Relaxed surfaces of ScInSe3 (Cmc21)

Miller indices refer to the conventional cell with roughly a = 3.9 Å, b = 20.3 Å, c = 6.9 Å. A slab's termination, or an adsorbate's site, needn't be the most stable one. Unless it was free, the lattice is the bulk crystal's, which may come from another functional.

A (010) slab (4 In, 4 Sc and 12 Se atoms), relaxed in r2SCAN+rVV10 with the first 8 atoms held:
20
Lattice="3.8839 0 0 0 6.8519 0 0 0 30.8738" pbc="T T F"
Sc 1.942 6.847 12.249
In 0 3.323 12.765
Se 0 0.944 13.776
Se 1.942 4.693 13.829
Se 1.942 1.267 17.045
Se 0 4.369 17.098
In 0 6.749 18.109
Sc 1.942 3.421 18.625
Se 0 1.261 7.449
Se 1.942 4.375 7.497
In 1.942 6.746 8.522
Sc 0 3.422 9.021
Se 0 5.77 10.556
Se 1.942 2.347 10.724
Se 1.942 5.773 20.15
Se 0 2.344 20.317
Sc 0 6.848 21.853
In 1.942 3.32 22.351
Se 1.942 0.949 23.377
Se 0 4.687 23.425
